Relaxed surfaces of AgGa7Ti4Al4 (Immm)

Miller indices refer to the conventional cell with roughly a = 7.9 Å, b = 7.9 Å, c = 7.8 Å. A slab's termination, or an adsorbate's site, needn't be the most stable one. Unless it was free, the lattice is the bulk crystal's, which may come from another functional.

A (111) slab (4 Ag, 16 Al, 28 Ga and 16 Ti atoms), relaxed in RPBE:
64
Lattice="11.3185 0 0 5.6471 9.8826 0 0 0 21.8481" pbc="T T F"
Ga 8.507 1.609 7.145
Ga 12.664 8.991 7.134
Ga 2.828 1.596 7.205
Ga 4.273 4.068 7.214
Ga 9.961 4.072 7.206
Ga 5.665 6.543 7.171
Ag 11.316 6.534 7.213
Al 14.089 6.498 7.215
Ga 7.032 8.994 7.204
Al 5.676 1.628 7.273
Al 11.285 1.571 7.296
Al 8.514 6.577 7.274
Ti 15.493 8.968 7.444
Ti 12.801 3.961 7.631
Ti 7.08 4.082 7.616
Ti 9.835 9.127 7.63
Al 8.5 0.029 9.632
Ga 4.278 7.404 9.648
Al 2.714 0.001 9.74
Ga 7.063 2.439 9.749
Ga 2.849 4.947 9.715
Ga 8.492 4.937 9.723
Al 11.305 4.968 9.669
Ga 9.909 7.417 9.699
Ga 11.337 9.876 9.707
Ag 16.945 9.872 9.693
Ti 4.187 2.414 9.763
Ga 12.693 2.409 9.774
Al 5.613 4.922 9.753
Ti 9.859 2.57 9.916
Ti 7.122 7.309 9.898
Ti 12.747 7.421 9.918
Ti 7.119 0.751 11.932
Ti 9.878 5.783 11.93
Ti 4.185 5.894 11.95
Ti 1.473 0.907 12.085
Ga 4.285 0.912 12.074
Ga 9.915 0.882 12.099
Al 2.945 3.32 12.108
Ga 11.288 3.327 12.141
Ga 12.715 5.787 12.149
Al 5.694 8.282 12.095
Ga 8.457 8.256 12.133
Ga 14.133 8.266 12.125
Ag 5.68 3.331 12.155
Al 8.478 3.292 12.216
Ga 7.029 5.8 12.2
Al 11.32 8.236 12.179
Ti 12.79 4.076 14.218
Ti 15.545 9.122 14.232
Ti 9.824 9.242 14.218
Ti 7.132 4.236 14.405
Ga 2.831 1.725 14.643
Al 11.302 1.693 14.576
Al 5.693 1.75 14.552
Ga 4.274 4.21 14.644
Al 14.111 6.627 14.574
Al 8.536 6.706 14.633
Ag 11.309 6.67 14.635
Ga 7.033 9.135 14.634
Ga 12.664 9.131 14.642
Ga 8.471 1.712 14.703
Ga 9.961 4.212 14.714
Ga 5.642 6.66 14.677

A (111) slab with H added as an adsorbate (4 Ag, 16 Al, 28 Ga, 1 H and 16 Ti atoms), relaxed in RPBE with the first 32 atoms held:
65
Lattice="11.3185 0 0 5.6471 9.8826 0 0 0 21.8481" pbc="T T F"
Ga 8.507 1.609 5.895
Ga 5.665 6.543 5.921
Ga 12.664 8.991 5.884
Ga 2.828 1.596 5.955
Al 5.676 1.628 6.023
Al 11.285 1.571 6.046
Ga 4.273 4.068 5.964
Ga 9.961 4.072 5.956
Ag 11.316 6.534 5.963
Al 14.089 6.498 5.965
Al 8.514 6.577 6.024
Ga 7.032 8.994 5.954
Ti 15.493 8.968 6.194
Ti 12.801 3.961 6.381
Ti 7.08 4.082 6.366
Ti 9.835 9.127 6.38
Al 8.5 0.029 8.382
Al 11.305 4.968 8.419
Ga 4.278 7.404 8.398
Ga 9.909 7.417 8.449
Ag 16.945 9.872 8.443
Al 2.714 0.001 8.49
Ti 4.187 2.414 8.513
Ga 7.063 2.439 8.499
Ga 12.693 2.409 8.524
Ga 2.849 4.947 8.465
Al 5.613 4.922 8.503
Ga 8.492 4.937 8.473
Ga 11.337 9.876 8.457
Ti 7.122 7.309 8.648
Ti 9.859 2.57 8.666
Ti 12.747 7.421 8.668
Ti 7.121 0.757 10.681
Ti 9.867 5.781 10.689
Ti 4.176 5.893 10.706
Ti 1.467 0.913 10.835
Ga 4.284 0.887 10.822
Ga 9.917 0.888 10.84
Al 5.692 8.285 10.845
Al 2.947 3.315 10.859
Ag 5.672 3.32 10.909
Ga 11.29 3.334 10.887
Ga 7.007 5.78 10.909
Ga 12.716 5.783 10.879
Al 11.324 8.238 10.942
Ga 8.456 8.26 10.895
Ga 14.138 8.274 10.869
Al 8.475 3.293 10.96
Ti 12.794 4.09 12.971
Ti 15.548 9.144 12.977
Ti 9.822 9.221 13.024
Ti 7.136 4.257 13.145
Al 11.3 1.711 13.322
Al 5.694 1.751 13.308
Al 14.149 6.638 13.323
Al 8.463 6.689 13.29
Ga 2.834 1.729 13.397
Ga 4.279 4.21 13.403
Ga 5.629 6.684 13.445
Ag 11.43 6.654 13.404
Ga 7.003 9.167 13.383
Ga 12.707 9.169 13.386
Ga 8.487 1.741 13.459
Ga 9.971 4.241 13.452
H 9.78 7.625 14.137

A (111) slab with H added as an adsorbate (4 Ag, 16 Al, 28 Ga, 1 H and 16 Ti atoms), relaxed in RPBE with the first 32 atoms held:
65
Lattice="11.3185 0 0 5.6471 9.8826 0 0 0 21.8481" pbc="T T F"
Ga 8.507 1.609 5.895
Ga 5.665 6.543 5.921
Ga 12.664 8.991 5.884
Ga 2.828 1.596 5.955
Al 5.676 1.628 6.023
Al 11.285 1.571 6.046
Ga 4.273 4.068 5.964
Ga 9.961 4.072 5.956
Ag 11.316 6.534 5.963
Al 14.089 6.498 5.965
Al 8.514 6.577 6.024
Ga 7.032 8.994 5.954
Ti 15.493 8.968 6.194
Ti 12.801 3.961 6.381
Ti 7.08 4.082 6.366
Ti 9.835 9.127 6.38
Al 8.5 0.029 8.382
Al 11.305 4.968 8.419
Ga 4.278 7.404 8.398
Ga 9.909 7.417 8.449
Ag 16.945 9.872 8.443
Al 2.714 0.001 8.49
Ti 4.187 2.414 8.513
Ga 7.063 2.439 8.499
Ga 12.693 2.409 8.524
Ga 2.849 4.947 8.465
Al 5.613 4.922 8.503
Ga 8.492 4.937 8.473
Ga 11.337 9.876 8.457
Ti 7.122 7.309 8.648
Ti 9.859 2.57 8.666
Ti 12.747 7.421 8.668
Ti 7.117 0.754 10.689
Ti 9.884 5.777 10.695
Ti 4.158 5.89 10.73
Ti 1.47 0.894 10.839
Ga 4.279 0.913 10.817
Ga 9.921 0.885 10.842
Ga 14.137 8.291 10.847
Al 2.932 3.316 10.85
Ag 5.675 3.333 10.89
Ga 11.306 3.33 10.892
Ga 7.024 5.799 10.942
Ga 12.705 5.801 10.876
Al 11.319 8.242 10.921
Al 5.691 8.277 10.852
Ga 8.461 8.253 10.884
Al 8.477 3.291 10.954
Ti 12.814 4.134 12.988
Ti 15.541 9.134 12.989
Ti 9.826 9.253 12.971
Ti 7.135 4.238 13.143
Al 5.703 1.748 13.293
Al 11.312 1.715 13.329
Al 14.208 6.668 13.255
Ga 2.843 1.743 13.406
Ga 4.32 4.193 13.353
Ga 9.929 4.205 13.432
Al 8.503 6.713 13.393
Ag 11.202 6.709 13.404
Ga 12.666 9.14 13.384
Ga 7.034 9.16 13.398
Ga 8.473 1.713 13.457
Ga 5.674 6.662 13.471
H 12.912 5.74 14.105

A (111) slab with H added as an adsorbate (4 Ag, 16 Al, 28 Ga, 1 H and 16 Ti atoms), relaxed in RPBE with the first 32 atoms held:
65
Lattice="11.3185 0 0 5.6471 9.8826 0 0 0 21.8481" pbc="T T F"
Ga 8.507 1.609 5.895
Ga 5.665 6.543 5.921
Ga 12.664 8.991 5.884
Ga 2.828 1.596 5.955
Al 5.676 1.628 6.023
Al 11.285 1.571 6.046
Ga 4.273 4.068 5.964
Ga 9.961 4.072 5.956
Ag 11.316 6.534 5.963
Al 14.089 6.498 5.965
Al 8.514 6.577 6.024
Ga 7.032 8.994 5.954
Ti 15.493 8.968 6.194
Ti 12.801 3.961 6.381
Ti 7.08 4.082 6.366
Ti 9.835 9.127 6.38
Al 8.5 0.029 8.382
Al 11.305 4.968 8.419
Ga 4.278 7.404 8.398
Ga 9.909 7.417 8.449
Ag 16.945 9.872 8.443
Al 2.714 0.001 8.49
Ti 4.187 2.414 8.513
Ga 7.063 2.439 8.499
Ga 12.693 2.409 8.524
Ga 2.849 4.947 8.465
Al 5.613 4.922 8.503
Ga 8.492 4.937 8.473
Ga 11.337 9.876 8.457
Ti 7.122 7.309 8.648
Ti 9.859 2.57 8.666
Ti 12.747 7.421 8.668
Ti 7.125 0.753 10.684
Ti 9.877 5.777 10.684
Ti 4.181 5.894 10.708
Ga 4.291 0.909 10.823
Ga 9.921 0.884 10.85
Al 2.933 3.338 10.821
Al 5.671 8.279 10.807
Ti 1.481 0.895 10.862
Ag 5.675 3.33 10.904
Ga 11.293 3.324 10.889
Ga 12.714 5.791 10.891
Al 11.305 8.248 10.933
Ga 8.46 8.253 10.881
Ga 14.128 8.267 10.874
Al 8.48 3.292 10.96
Ga 7.028 5.799 10.95
Ti 12.798 4.088 12.968
Ti 15.548 9.118 12.982
Ti 9.771 9.267 13.017
Ti 7.146 4.233 13.153
Al 11.314 1.694 13.327
Ga 2.865 1.829 13.322
Al 5.738 1.758 13.29
Al 14.106 6.627 13.326
Ga 6.957 9.06 13.306
Ga 4.3 4.222 13.402
Ga 5.638 6.629 13.443
Al 8.545 6.673 13.378
Ag 11.304 6.682 13.361
Ga 12.655 9.137 13.388
Ga 8.493 1.718 13.463
Ga 9.972 4.211 13.468
H 2.849 0.144 14.201
